Relaxed structures from a DFT study of interstitial Fe in SiO2 (P3221)

They can include metastable forms and reference structures, such as a clean host or a free molecule. Learned potentials proposed many of the starting structures, and made any amorphous part.

A periodic cell (FeO96Si48, charge +2, net moment 4 μB), relaxed in HSE06:
145
Lattice="-12.4556 4.3147 0 -2.4911 -12.9442 0 7.4733 4.3147 10.9336" pbc="T T T"
Si -8.648 -6.387 0.02
Si -3.679 -6.381 0.004
Si -6.193 -2.065 0.025
Si -11.117 -2.038 0.038
Si -6.206 -10.674 0.091
Si -8.612 2.173 0.115
O -12.203 -6.225 0.62
O -12.208 2.58 0.635
O -4.724 -10.409 0.653
O -7.223 -6.13 0.719
O -2.237 -6.109 0.665
O -9.699 -1.778 0.748
O -4.769 -1.73 0.701
O -7.228 2.373 0.885
O -2.27 -11.22 1.021
O -2.296 -2.373 1.014
O -9.715 -6.886 1.126
O -4.727 -6.833 1.141
O -12.198 -2.474 1.148
O -9.77 1.727 1.131
O -7.221 -2.544 1.168
O -4.701 1.862 1.289
Si -3.67 -10.904 1.773
Si -11.147 -6.615 1.802
Si -6.154 -6.57 1.838
Si -1.194 -6.572 1.803
Si -3.701 -2.199 1.805
Si -11.194 2.057 1.802
Si -8.64 -2.251 1.867
Si -6.128 2.05 2.018
O 0.683 -3.608 2.45
O -1.687 0.672 2.443
O -11.658 -7.951 2.535
O -1.643 -7.971 2.465
O -4.179 -3.574 2.494
O -6.639 -7.925 2.562
O -9.139 -3.601 2.594
O -6.513 0.689 2.793
O -3.498 -9.768 2.891
O -11.021 -5.425 2.885
O -6.025 -5.403 2.948
O -1.153 -5.422 2.936
O 1.408 -1.112 2.919
O -8.483 -1.077 2.96
O -3.536 -1.099 2.963
O -6.052 3.281 3.062
Si -2.578 -8.647 3.589
Si -10.125 -4.32 3.641
Si -5.077 -4.296 3.622
Si -0.213 -4.298 3.6
Si -2.579 0.019 3.619
Si -10.116 4.303 3.644
Si -7.531 -8.594 3.721
Si -7.587 -0.019 3.769
O -3.523 -7.521 4.251
O -11.114 -3.24 4.316
O -1.121 -3.188 4.321
O -3.51 1.124 4.319
O 1.388 1.094 4.327
O -6.035 -3.252 4.413
O -8.554 1.09 4.414
O -8.352 -7.447 4.513
O -1.679 -9.319 4.744
O -4.103 -4.982 4.712
O 0.744 -4.998 4.695
O -1.608 -0.641 4.723
O -9.22 -4.986 4.822
O -9.192 3.617 4.772
O -4.086 3.641 4.802
O -6.805 -0.789 4.969
Si -3.658 -6.379 5.367
Si 1.205 -6.364 5.385
Si -1.178 -2.02 5.431
Si 1.28 2.252 5.443
Si -3.648 2.243 5.469
Si -8.681 2.276 5.501
Si -8.694 -6.305 5.569
Si -6.23 -2.157 5.566
O -9.787 -1.765 6.04
O 0.247 -1.834 6.149
O 2.726 2.502 6.118
O -2.297 -6.158 6.181
O -2.243 2.481 6.203
O -7.243 2.563 6.174
O -4.822 -6.852 6.404
O -4.871 -1.916 6.37
O -7.365 -5.891 6.491
O -2.277 -2.434 6.536
O -4.756 1.761 6.537
O 0.221 -6.807 6.581
O 2.738 -2.498 6.648
O 0.255 1.81 6.604
O -7.354 -2.712 6.683
O -7.265 6.134 6.665
Si -8.801 -2.137 7.21
Si -6.118 -6.624 7.27
Si -1.21 -6.577 7.295
Si 1.286 -2.269 7.305
Si -3.631 -2.228 7.349
Si 3.717 2.03 7.284
Si -6.161 2.063 7.257
Si -1.166 2.054 7.318
O -1.642 -7.944 8.025
O 3.15 -7.827 8.021
O 0.82 -3.648 8.001
O -6.665 0.711 7.973
O 3.244 0.679 7.995
O -4.104 5.007 8.016
O -3.931 -3.626 8.128
O -1.618 0.698 8.057
O 3.859 -5.332 8.312
O -5.831 -5.421 8.406
O -1.1 -5.402 8.39
Fe -7.506 -4.328 8.361
O -3.528 -1.061 8.439
O 1.365 -1.111 8.427
O -5.979 3.204 8.384
O -1.067 3.246 8.403
O 3.801 3.217 8.404
Si 2.196 -8.639 9.136
Si -0.138 -4.325 9.107
Si -7.598 0.016 9.074
Si 2.324 -0.025 9.125
Si -5.057 4.281 9.119
Si -0.112 4.315 9.126
Si -4.833 -4.346 9.21
Si -2.573 0.022 9.162
O -6.042 -3.354 9.742
O -1.054 -3.212 9.817
O -6.008 5.399 9.792
O -1.028 5.449 9.826
O 3.936 -3.258 9.857
O -3.52 1.121 9.857
O 1.423 1.089 9.853
O 5.956 3.607 9.938
O 1.347 -7.623 9.99
O -6.655 -0.822 10.084
O 0.768 -5.069 10.219
O 3.296 -0.725 10.204
O -4.118 3.639 10.246
O -1.674 -0.698 10.287
O 0.779 3.609 10.26
O -4.044 -5.02 10.395
Si -6.165 -2.12 10.879
Si 6.31 2.26 10.873

A periodic cell (FeO96Si48, charge +1, net moment 3 μB), relaxed in HSE06:
145
Lattice="-12.4556 4.3147 0 -2.4911 -12.9442 0 7.4733 4.3147 10.9336" pbc="T T T"
Si -6.212 -10.653 0.041
Si -8.659 -6.372 0.003
Si -3.675 -6.383 0.022
Si -6.17 -2.07 0.001
Si -1.255 -2.106 0.004
Si -11.148 -2.043 0.023
Si -8.609 2.193 0.045
O -4.719 -10.434 0.605
O -12.183 -6.09 0.731
O -7.228 -6.12 0.694
O -2.253 -6.093 0.719
O -9.729 -1.778 0.733
O -4.756 -1.777 0.719
O -12.289 2.547 0.685
O -7.226 2.389 0.823
O -2.243 -11.167 1.043
O -9.71 -6.863 1.127
O -4.746 -6.831 1.142
O -12.218 -2.52 1.13
O -7.241 -2.531 1.111
O -2.303 -2.543 1.127
O -9.791 1.795 1.055
O -4.695 1.876 1.249
Si -3.672 -10.888 1.751
Si -11.119 -6.586 1.849
Si -6.181 -6.579 1.83
Si -1.188 -6.573 1.83
Si -8.651 -2.252 1.835
Si -11.197 2.056 1.789
Si -3.717 -2.256 1.852
Si -6.135 2.041 1.954
O -1.69 0.688 2.426
O -1.671 -7.951 2.508
O -11.642 -7.949 2.525
O -6.681 -7.939 2.535
O 0.773 -3.627 2.478
O -9.132 -3.61 2.553
O -4.219 -3.61 2.551
O -6.532 0.664 2.684
O -3.54 -9.743 2.874
O -8.491 -1.087 2.937
O 1.419 -1.11 2.902
O -10.971 -5.444 2.973
O -6.07 -5.428 2.955
O -1.07 -5.431 2.962
O -3.537 -1.104 2.961
O -6.074 3.239 3.03
Si -2.615 -8.647 3.613
Si -0.128 -4.312 3.63
Si -2.576 0.02 3.6
Si -10.103 4.298 3.627
Si -7.585 -8.609 3.692
Si -10.063 -4.31 3.666
Si -5.134 -4.33 3.664
Si -7.572 -0.02 3.713
O -3.557 -7.549 4.322
O -11.033 -3.218 4.346
O -1.05 -3.197 4.333
O -3.498 1.125 4.317
O 1.387 1.08 4.302
O -8.482 -7.49 4.429
O -6.077 -3.251 4.402
O -8.528 1.102 4.36
O -1.697 -9.347 4.736
O 0.827 -4.997 4.739
O -1.58 -0.642 4.681
O -9.128 -4.968 4.81
O -4.179 -5.027 4.76
O -9.187 3.61 4.761
O -4.133 3.638 4.783
O -6.738 -0.749 4.886
Si -3.672 -6.394 5.438
Si 1.281 -6.367 5.447
Si -1.138 -2.004 5.415
Si 1.282 2.228 5.428
Si -8.643 -6.325 5.526
Si -6.222 -2.122 5.538
Si -8.664 2.263 5.471
Si -3.66 2.253 5.456
O -2.254 -6.124 6.147
O 0.285 -1.789 6.131
O 2.732 2.459 6.093
O -9.752 -1.809 6.172
O -2.251 2.505 6.188
O -7.234 2.553 6.156
O -7.23 -6.04 6.266
O -4.807 -1.861 6.255
O -2.232 -2.395 6.528
O -4.753 1.759 6.536
O -4.729 -6.857 6.573
O 0.233 -6.823 6.582
O 2.754 -2.528 6.611
O 0.246 1.779 6.577
O -7.296 -2.628 6.651
O -7.224 6.179 6.652
Si -6.118 -6.559 7.307
Si -1.196 -6.568 7.279
Si 1.313 -2.262 7.281
Si -8.717 -2.242 7.309
Si -3.625 -2.206 7.287
Si -1.172 2.045 7.292
Si 3.751 2.036 7.261
Si -6.16 2.065 7.255
O -1.663 -7.934 7.988
O -3.941 -3.612 8.024
O 0.806 -3.625 7.979
O -6.676 0.721 7.977
O -1.642 0.687 8.017
O 3.306 0.674 7.984
O 3.186 -7.898 8.1
O -4.127 5.08 8.083
O -5.869 -5.356 8.413
O -1.078 -5.405 8.39
O 3.908 -5.396 8.402
O -3.547 -1.061 8.412
O 1.422 -1.111 8.404
O -5.979 3.224 8.361
O -1.039 3.209 8.399
O 3.754 3.226 8.371
Si 2.14 -8.637 9.135
Fe -7.573 -4.32 9.138
Si -4.825 -4.317 9.135
Si -0.139 -4.302 9.096
Si -7.575 0.003 9.1
Si -2.595 0.024 9.133
Si 2.375 -0.023 9.108
Si -5.091 4.315 9.129
Si -0.094 4.299 9.103
O -5.875 -3.274 9.842
O -1.071 -3.192 9.795
O -3.532 1.136 9.821
O 1.457 1.085 9.828
O -6.087 5.386 9.817
O -1.029 5.393 9.827
O 1.258 -7.556 9.895
O 3.957 -3.258 9.878
O -6.587 -0.75 10.134
O 0.777 -5.003 10.229
O 3.319 -0.727 10.208
O 0.84 3.607 10.216
O 5.682 3.572 10.17
O -3.963 -5.023 10.264
O -1.692 -0.685 10.263
O -4.176 3.639 10.265
Si -6.104 -2.05 10.931

A periodic cell (FeO96Si48, charge +2, net moment 4 μB), relaxed in DD-r2SCAN (41.7% exact exchange):
145
Lattice="-12.2604 4.2471 0 -2.4521 -12.7414 0 7.3562 4.2471 10.7833" pbc="T T T"
Si -8.499 -6.263 0.004
Si -10.928 -1.986 0.02
Si -6.084 -2.01 0.005
Si -6.096 -10.476 0.073
Si -8.458 2.151 0.102
O -4.6 -10.246 0.578
O -11.967 -6.123 0.567
O -2.152 -6.008 0.595
O -4.643 -1.703 0.627
O -11.97 2.54 0.571
O -7.059 -6.037 0.651
O -9.494 -1.758 0.677
O -7.055 2.321 0.816
O -2.186 -11.058 1.026
O -2.211 -2.337 1.031
O -9.515 -6.776 1.134
O -4.6 -6.724 1.146
O -9.571 1.69 1.142
O -7.054 -2.505 1.176
O -11.958 -2.432 1.158
O -4.568 1.839 1.298
Si -3.599 -10.755 1.724
Si -10.959 -6.535 1.764
Si -6.04 -6.491 1.795
Si -1.163 -6.487 1.759
Si -8.489 -2.241 1.824
Si -3.633 -2.181 1.765
Si -11.01 2.001 1.758
Si -6.008 1.992 1.979
O -1.692 0.626 2.35
O -11.493 -7.872 2.449
O -1.636 -7.885 2.373
O -4.141 -3.55 2.412
O 0.643 -3.59 2.361
O -6.551 -7.843 2.476
O -9.016 -3.588 2.506
O -6.42 0.631 2.708
O -3.471 -9.65 2.863
O -10.873 -5.382 2.874
O -5.955 -5.358 2.927
O -1.172 -5.37 2.908
O -8.381 -1.099 2.938
O -3.516 -1.109 2.94
O 1.357 -1.134 2.897
O -5.977 3.193 3.041
Si -2.565 -8.509 3.516
Si -0.252 -4.223 3.527
Si -2.574 0.031 3.547
Si -9.994 -4.25 3.579
Si -5.03 -4.225 3.558
Si -9.987 4.235 3.577
Si -7.438 -8.454 3.654
Si -7.493 -0.02 3.703
O -3.489 -7.357 4.129
O -10.971 -3.145 4.2
O -1.142 -3.082 4.195
O 1.337 1.116 4.21
O -3.488 1.161 4.201
O -5.982 -3.165 4.304
O -8.44 1.116 4.296
O -8.25 -7.281 4.388
O -1.681 -9.132 4.694
O -4.069 -4.861 4.672
O 0.682 -4.874 4.653
O -1.615 -0.575 4.675
O -9.075 3.603 4.73
O -9.101 -4.856 4.785
O -4.049 3.636 4.77
O -6.725 -0.739 4.925
Si -3.585 -6.255 5.271
Si 1.184 -6.235 5.291
Si -1.151 -1.954 5.332
Si 1.266 2.239 5.349
Si -3.58 2.237 5.379
Si -8.535 2.263 5.41
Si -8.549 -6.178 5.481
Si -6.137 -2.105 5.479
O -9.604 -1.712 5.891
O -2.205 -6.054 6.034
O 0.289 -1.798 6
O -7.088 2.524 6.043
O 2.723 2.465 5.977
O -2.158 2.447 6.059
O -4.762 -1.893 6.236
O -4.691 -6.76 6.335
O -7.209 -5.792 6.371
O 0.265 -6.704 6.515
O -2.191 -2.389 6.467
O -4.635 1.733 6.473
O 0.296 1.776 6.532
O -7.225 -2.669 6.603
O 2.735 -2.466 6.571
O -7.115 6.043 6.594
Si -8.683 -2.113 7.086
Si -6.055 2.001 7.145
Si -6 -6.553 7.163
Si -1.18 -6.498 7.179
Si 1.272 -2.255 7.179
Si -3.561 -2.226 7.236
Si -1.139 1.993 7.2
Si 3.662 1.977 7.165
O 3.048 -7.734 7.841
O 0.772 -3.63 7.829
O -6.587 0.645 7.802
O 3.165 0.625 7.826
O -4.07 4.872 7.846
O -1.65 -7.864 7.855
O -1.628 0.637 7.883
O -3.881 -3.633 7.957
O 3.753 -5.286 8.221
Fe -7.404 -4.282 8.208
O -5.744 -5.398 8.327
O -1.108 -5.364 8.304
O 1.315 -1.136 8.325
O -5.918 3.099 8.303
O -1.078 3.143 8.315
O 3.702 3.127 8.306
O -3.499 -1.103 8.36
Si -7.511 0.011 8.931
Si 2.121 -8.497 8.985
Si -0.167 -4.253 8.965
Si -2.562 0.016 9.022
Si 2.255 -0.024 8.979
Si -5.007 4.206 8.98
Si -0.141 4.243 8.984
Si -4.762 -4.297 9.075
O -5.949 -3.282 9.564
O -1.072 -3.117 9.625
O -5.937 5.351 9.602
O -1.042 5.398 9.639
O 3.85 -3.16 9.663
O -3.496 1.138 9.667
O 1.365 1.114 9.657
O 1.284 -7.457 9.799
O 5.838 3.589 9.805
O -6.577 -0.783 9.964
O 0.734 -4.931 10.107
O 3.215 -0.667 10.086
O -4.073 3.622 10.126
O 0.743 3.597 10.143
O -1.664 -0.639 10.17
O -3.982 -4.906 10.284
Si -6.05 -2.078 10.711
Si 6.22 2.248 10.705
Si 3.75 -2.005 10.768

A periodic cell (FeO96Si48, charge +1, net moment 3 μB), relaxed in DD-r2SCAN (41.7% exact exchange):
145
Lattice="-12.2604 4.2471 0 -2.4521 -12.7414 0 7.3562 4.2471 10.7833" pbc="T T T"
Si -6.111 -10.461 0.039
Si -3.612 -6.251 0.019
Si -8.514 -6.245 0.001
Si -1.244 -2.058 0.006
Si -10.961 -1.986 0.02
Si -8.461 2.181 0.044
O -4.608 -10.27 0.549
O -7.072 -6.022 0.646
O -12.064 2.513 0.625
O -11.952 -5.979 0.691
O -2.174 -5.993 0.663
O -9.527 -1.75 0.679
O -4.635 -1.749 0.664
O -7.063 2.342 0.775
O -2.17 -11.005 1.044
O -9.515 -6.752 1.145
O -7.078 -2.496 1.136
O -9.601 1.762 1.074
O -4.628 -6.721 1.164
O -11.981 -2.473 1.153
O -2.226 -2.511 1.163
O -4.574 1.85 1.273
Si -3.607 -10.743 1.711
Si -10.937 -6.503 1.824
Si -6.076 -6.498 1.804
Si -1.161 -6.488 1.799
Si -8.505 -2.242 1.807
Si -3.657 -2.24 1.831
Si -11.022 2.004 1.752
Si -6.024 1.984 1.933
O -1.695 0.635 2.342
O -11.488 -7.866 2.445
O -1.667 -7.867 2.426
O 0.721 -3.608 2.395
O -6.602 -7.856 2.463
O -9.018 -3.598 2.477
O -4.194 -3.587 2.485
O -6.447 0.607 2.62
O -3.509 -9.633 2.855
O -8.39 -1.113 2.934
O 1.359 -1.132 2.89
O -10.826 -5.403 2.977
O -6.01 -5.384 2.953
O -1.094 -5.381 2.953
O -3.518 -1.116 2.957
O -6.006 3.152 3.027
Si -2.568 0.029 3.541
Si -7.497 -8.468 3.641
Si -2.602 -8.513 3.551
Si -5.094 -4.262 3.62
Si -9.937 -4.242 3.617
Si -0.167 -4.238 3.572
Si -9.979 4.23 3.57
Si -7.484 -0.024 3.666
O -3.528 -7.39 4.211
O -10.896 -3.127 4.244
O -1.068 -3.097 4.229
O 1.332 1.101 4.199
O -3.473 1.16 4.211
O -8.379 -7.325 4.33
O -6.025 -3.166 4.317
O -8.422 1.122 4.26
O -1.58 -0.577 4.644
O -1.698 -9.161 4.7
O -4.144 -4.91 4.733
O 0.777 -4.873 4.7
O -9.072 3.594 4.724
O -9.011 -4.839 4.784
O -4.095 3.632 4.758
O -6.666 -0.701 4.865
Si -1.107 -1.937 5.331
Si 1.268 2.214 5.345
Si -3.605 -6.276 5.355
Si 1.264 -6.239 5.363
Si -3.592 2.247 5.378
Si -8.52 2.251 5.391
Si -8.498 -6.196 5.452
Si -6.126 -2.07 5.473
O -2.175 -6.031 6.019
O -9.559 -1.768 6.032
O 0.329 -1.752 5.999
O 2.73 2.42 5.962
O -7.079 2.517 6.03
O -7.074 -5.935 6.15
O -4.695 -1.831 6.133
O -2.169 2.473 6.06
O -4.611 -6.769 6.506
O 0.274 -6.71 6.529
O -2.145 -2.342 6.474
O -4.634 1.731 6.48
O 0.286 1.749 6.519
O -7.152 -2.587 6.609
O 2.752 -2.488 6.553
O -7.073 6.089 6.598
Si -6.005 -6.481 7.205
Si -1.169 -6.486 7.176
Si -8.593 -2.219 7.204
Si -3.553 -2.193 7.185
Si 1.3 -2.246 7.174
Si -6.056 2.007 7.15
Si -1.144 1.992 7.188
Si 3.695 1.984 7.153
O -1.658 -7.853 7.84
O 0.762 -3.604 7.825
O 3.228 0.621 7.831
O -6.602 0.661 7.818
O -3.882 -3.609 7.865
O -1.65 0.636 7.862
O -4.099 4.96 7.929
O 3.085 -7.799 7.951
O -1.096 -5.356 8.308
O -5.778 -5.319 8.335
O 3.799 -5.34 8.32
O -3.519 -1.093 8.341
O 1.37 -1.131 8.321
O -5.919 3.124 8.288
O -1.049 3.118 8.32
O 3.648 3.139 8.28
Si 2.057 -8.502 9.007
Fe -7.479 -4.251 9.005
Si -4.755 -4.25 9.006
Si -0.17 -4.23 8.966
Si -7.496 0.009 8.967
Si -2.585 0.024 9.006
Si 2.303 -0.016 8.978
Si -5.046 4.243 9.003
Si -0.122 4.235 8.977
O -1.086 -3.098 9.621
O 1.397 1.117 9.643
O -3.508 1.156 9.649
O -1.042 5.36 9.644
O 1.192 -7.401 9.73
O -5.784 -3.173 9.656
O 3.859 -3.151 9.692
O -6.032 5.329 9.651
O -6.52 -0.693 10.029
O 0.735 -4.879 10.121
O 3.232 -0.659 10.111
O 5.546 3.54 10.059
O 0.794 3.599 10.121
O -3.912 -4.893 10.17
O -1.684 -0.627 10.157
O -4.132 3.624 10.156
Si -5.993 -1.993 10.771
Si 1.291 2.234 10.781

A periodic cell (FeO96Si48, charge +2, net moment 4 μB), relaxed in r2SCAN:
145
Lattice="-12.2978 4.2601 0 -2.4596 -12.7802 0 7.3787 4.2601 10.8319" pbc="T T T"
Si -8.519 -6.268 0.003
Si -10.961 -1.989 0.017
Si -6.096 -2.005 0.003
Si -6.103 -10.493 0.067
Si -8.472 2.166 0.093
O -4.584 -10.273 0.555
O -11.977 -6.122 0.557
O -7.052 -6.045 0.63
O -2.131 -6.014 0.578
O -4.627 -1.706 0.607
O -11.974 2.547 0.557
O -9.499 -1.758 0.65
O -7.037 2.343 0.771
O -2.165 -11.101 1.071
O -2.186 -2.356 1.077
O -9.516 -6.796 1.165
O -4.586 -6.756 1.174
O -11.971 -2.459 1.185
O -7.049 -2.52 1.2
O -9.562 1.686 1.172
O -4.548 1.829 1.315
Si -3.609 -10.798 1.74
Si -10.985 -6.561 1.779
Si -6.052 -6.524 1.803
Si -1.161 -6.517 1.769
Si -8.512 -2.262 1.826
Si -3.641 -2.201 1.781
Si -11.027 1.992 1.771
Si -6.017 1.983 1.97
O -1.709 0.601 2.346
O -11.526 -7.925 2.438
O -1.654 -7.933 2.366
O -4.153 -3.595 2.407
O 0.657 -3.634 2.356
O -6.574 -7.901 2.461
O -9.049 -3.633 2.485
O -6.451 0.598 2.672
O -3.516 -9.693 2.904
O -10.935 -5.414 2.918
O -1.19 -5.402 2.943
O 1.344 -1.157 2.935
O -5.995 -5.398 2.965
O -8.439 -1.125 2.971
O -3.56 -1.128 2.98
O -6.016 3.176 3.064
Si -2.591 -8.533 3.538
Si -0.258 -4.234 3.546
Si -10.037 -4.259 3.594
Si -5.058 -4.243 3.578
Si -2.605 0.033 3.569
Si -10.023 4.247 3.594
Si -7.48 -8.484 3.662
Si -7.53 -0.021 3.705
O -3.526 -7.362 4.139
O -11.021 -3.127 4.197
O -1.162 -3.067 4.186
O 1.323 1.137 4.206
O -3.53 1.188 4.201
O -6.027 -3.155 4.291
O -8.485 1.139 4.282
O -8.322 -7.288 4.357
O -1.693 -9.134 4.738
O -4.097 -4.852 4.729
O 0.677 -4.855 4.709
O -1.637 -0.548 4.725
O -9.135 -4.839 4.826
O -9.102 3.643 4.776
O -4.081 3.68 4.819
O -6.741 -0.706 4.954
Si -3.588 -6.263 5.309
Si 1.195 -6.24 5.322
Si -1.145 -1.948 5.355
Si -8.553 2.276 5.43
Si -3.59 2.26 5.407
Si 1.275 2.254 5.373
Si -8.574 -6.191 5.491
Si -6.142 -2.093 5.49
O -9.607 -1.701 5.906
O -2.174 -6.053 6.038
O 0.322 -1.784 5.999
O -7.082 2.533 6.047
O 2.756 2.482 5.986
O -2.138 2.474 6.058
O -4.735 -1.878 6.217
O -7.197 -5.812 6.348
O -4.662 -6.796 6.416
O -2.157 -2.416 6.524
O -4.618 1.73 6.536
O 0.298 -6.738 6.572
O -7.218 -2.669 6.642
O 2.769 -2.491 6.616
O 0.32 1.766 6.58
O -7.11 6.048 6.638
Si -8.694 -2.125 7.12
Si -6.019 -6.586 7.193
Si -1.174 -6.529 7.214
Si 1.283 -2.27 7.207
Si -6.069 1.993 7.181
Si -1.14 1.987 7.227
Si 3.682 1.97 7.194
Si -3.561 -2.245 7.26
O 3.064 -7.794 7.849
O 0.764 -3.665 7.838
O -6.611 0.611 7.817
O 3.178 0.596 7.84
O -1.664 -7.919 7.863
O -1.649 0.607 7.884
O -4.098 4.859 7.864
O -3.908 -3.678 7.954
O 3.738 -5.324 8.295
Fe -7.437 -4.3 8.269
O -5.799 -5.425 8.39
O -1.127 -5.404 8.373
O 1.304 -1.158 8.381
O -3.532 -1.135 8.42
O -5.97 3.087 8.368
O -1.103 3.125 8.377
O 3.696 3.114 8.364
Si 2.117 -8.526 9.025
Si -0.178 -4.262 9.007
Si -7.548 0.013 8.977
Si 2.252 -0.022 9.02
Si -5.044 4.216 9.025
Si -0.154 4.252 9.022
Si -4.789 -4.306 9.113
Si -2.585 0.012 9.057
O -5.979 -3.272 9.604
O -1.101 -3.108 9.648
O -5.988 5.38 9.632
O 3.836 -3.14 9.679
O 1.345 1.139 9.671
O -3.535 1.154 9.683
O -1.072 5.428 9.655
O 1.263 -7.45 9.804
O 5.851 3.631 9.885
O -6.606 -0.749 10.049
O 0.742 -4.904 10.177
O -1.67 -0.61 10.232
O 3.219 -0.631 10.162
O 0.744 3.639 10.211
O -4.097 3.657 10.194
O -3.994 -4.896 10.341
Si -6.064 -2.067 10.775
Si 3.767 -1.995 10.82
Si 6.247 2.259 10.765

A periodic cell (FeO96Si48, charge +1, net moment 3 μB), relaxed in r2SCAN:
145
Lattice="-12.2978 4.2601 0 -2.4596 -12.7802 0 7.3787 4.2601 10.8319" pbc="T T T"
Si -6.12 -10.48 0.038
Si -8.532 -6.252 0.001
Si -3.618 -6.258 0.018
Si -10.989 -1.985 0.018
Si -6.081 -2.009 0.001
Si -1.224 -2.046 0.005
Si -8.477 2.201 0.041
O -4.595 -10.293 0.534
O -7.066 -6.027 0.628
O -2.154 -6.002 0.643
O -4.621 -1.745 0.641
O -12.061 2.528 0.62
O -11.964 -6 0.661
O -9.529 -1.748 0.656
O -7.043 2.372 0.732
O -2.152 -11.052 1.089
O -9.586 1.759 1.119
O -9.517 -6.78 1.172
O -4.616 -6.755 1.19
O -11.991 -2.493 1.178
O -7.072 -2.513 1.171
O -2.197 -2.513 1.188
O -4.556 1.84 1.296
Si -3.617 -10.786 1.729
Si -10.968 -6.535 1.827
Si -6.087 -6.527 1.813
Si -1.158 -6.519 1.807
Si -8.528 -2.261 1.817
Si -3.656 -2.256 1.833
Si -11.037 1.996 1.774
Si -6.035 1.98 1.927
O -1.711 0.61 2.34
O -11.526 -7.92 2.434
O -1.68 -7.918 2.416
O 0.734 -3.653 2.394
O -6.627 -7.905 2.454
O -9.056 -3.641 2.464
O -4.196 -3.633 2.462
O -6.487 0.581 2.585
O -3.55 -9.677 2.898
O 1.348 -1.157 2.942
O -10.895 -5.434 3.003
O -6.044 -5.416 2.988
O -1.115 -5.414 2.987
O -8.448 -1.137 2.975
O -3.556 -1.139 2.994
O -6.043 3.139 3.053
Si -2.625 -8.536 3.571
Si -9.989 -4.256 3.628
Si -5.111 -4.272 3.629
Si -0.174 -4.254 3.592
Si -2.596 0.027 3.564
Si -10.014 4.244 3.593
Si -7.535 -8.497 3.655
Si -7.522 -0.02 3.673
O -3.562 -7.39 4.214
O -10.958 -3.121 4.241
O -1.089 -3.089 4.225
O 1.32 1.125 4.2
O -3.517 1.177 4.214
O -8.442 -7.338 4.32
O -6.054 -3.145 4.296
O -8.469 1.148 4.253
O -1.708 -9.158 4.746
O -1.598 -0.553 4.695
O -4.156 -4.89 4.778
O 0.774 -4.863 4.754
O -9.055 -4.833 4.822
O -9.093 3.64 4.774
O -4.117 3.67 4.803
O -6.679 -0.662 4.894
Si -3.609 -6.278 5.383
Si 1.274 -6.253 5.393
Si -1.103 -1.936 5.358
Si 1.279 2.235 5.372
Si -8.537 2.269 5.417
Si -3.598 2.266 5.405
Si -8.529 -6.211 5.47
Si -6.126 -2.054 5.48
O -2.153 -6.036 6.028
O -9.558 -1.775 6.037
O 0.361 -1.745 6.004
O 2.765 2.443 5.971
O -7.07 2.529 6.039
O -7.074 -5.949 6.137
O -4.669 -1.816 6.121
O -2.145 2.494 6.058
O -2.115 -2.37 6.535
O -4.614 1.732 6.545
O -4.6 -6.787 6.564
O 0.303 -6.747 6.588
O -7.137 -2.595 6.641
O 2.788 -2.505 6.604
O 0.315 1.746 6.573
O -7.073 6.093 6.65
Si -6.029 -6.51 7.23
Si -1.166 -6.517 7.214
Si 1.311 -2.263 7.206
Si -8.599 -2.239 7.233
Si -3.554 -2.211 7.213
Si -6.067 2 7.19
Si -1.143 1.988 7.219
Si 3.71 1.978 7.187
O 0.76 -3.644 7.836
O -6.62 0.628 7.834
O 3.229 0.594 7.847
O -1.671 -7.906 7.855
O -3.91 -3.649 7.869
O -1.664 0.609 7.87
O -4.122 4.943 7.934
O 3.096 -7.859 7.958
O 3.634 3.127 8.343
O -1.118 -5.392 8.374
O 3.785 -5.371 8.374
O -5.834 -5.347 8.392
O 1.351 -1.155 8.383
O -3.55 -1.12 8.4
O -5.969 3.112 8.358
O -1.08 3.108 8.382
Si 2.048 -8.525 9.045
Fe -7.524 -4.265 9.043
Si -4.787 -4.263 9.043
Si -0.18 -4.242 9.008
Si -7.534 0.009 9.008
Si -2.605 0.022 9.044
Si 2.294 -0.016 9.022
Si -0.14 4.247 9.019
Si -5.075 4.255 9.045
O -1.11 -3.088 9.642
O 1.174 -7.396 9.744
O -5.839 -3.174 9.675
O 3.844 -3.136 9.706
O 1.372 1.139 9.665
O -3.543 1.174 9.668
O -6.069 5.364 9.677
O -1.074 5.396 9.665
O -6.557 -0.669 10.106
O 5.563 3.589 10.127
O -3.936 -4.878 10.236
O 0.739 -4.859 10.193
O -1.691 -0.599 10.223
O 3.234 -0.628 10.185
O 0.785 3.639 10.194
O -4.146 3.663 10.221
Si -6.018 -1.995 10.825
